Relaxed structures from a DFT study of the gas-phase abstraction Ir(acac)(CO)2 + CH3 → Ir(CH3C(O)CHC(CH2)O)(CO)2 + CH4; acac: acetylacetonate

They can include metastable forms and fragments. Learned potentials proposed many of the starting structures.

A free molecule (7 C, 6 H, 1 Ir and 4 O atoms, doublet), relaxed in ωB97X-D3(BJ):
18
pbc="F F F"
Ir -0.009 1.849 -0.676
C -0.352 -2.195 -2.064
H -0.478 -1.983 -3.128
H -0.349 -3.228 -1.71
C -0.191 -1.105 -1.148
O -0.207 0.081 -1.658
C -0.029 -1.405 0.225
H -0.036 -2.456 0.512
C 0.139 -0.456 1.244
C 0.301 -0.902 2.674
H 0.271 -1.995 2.778
H -0.499 -0.454 3.283
H 1.259 -0.523 3.062
O 0.17 0.809 1.075
C 0.172 3.445 0.24
O 0.287 4.423 0.825
C -0.173 2.769 -2.269
O -0.275 3.325 -3.265

The reactants' complex (8 C, 10 H, 1 Ir and 4 O atoms, doublet), relaxed in ωB97X-D3(BJ):
23
pbc="F F F"
Ir 0.665 1.9 -0.707
C -0.184 -2.148 -2.013
H -1.215 -1.967 -2.357
H -0.129 -3.137 -1.539
H 0.466 -2.124 -2.9
C 0.212 -1.037 -1.075
O 0.242 0.12 -1.612
C 0.497 -1.325 0.267
H 0.43 -2.365 0.585
C 0.841 -0.372 1.236
C 1.094 -0.804 2.657
H 0.35 -0.322 3.311
H 2.087 -0.447 2.973
H 1.037 -1.893 2.781
O 0.96 0.883 1.038
C 0.388 2.795 -2.3
O 0.211 3.333 -3.294
C 1.051 3.497 0.137
O 1.293 4.477 0.677
C -2.579 0.238 0.535
H -3.012 -0.367 -0.264
H -2.681 -0.083 1.574
H -2.023 1.146 0.292
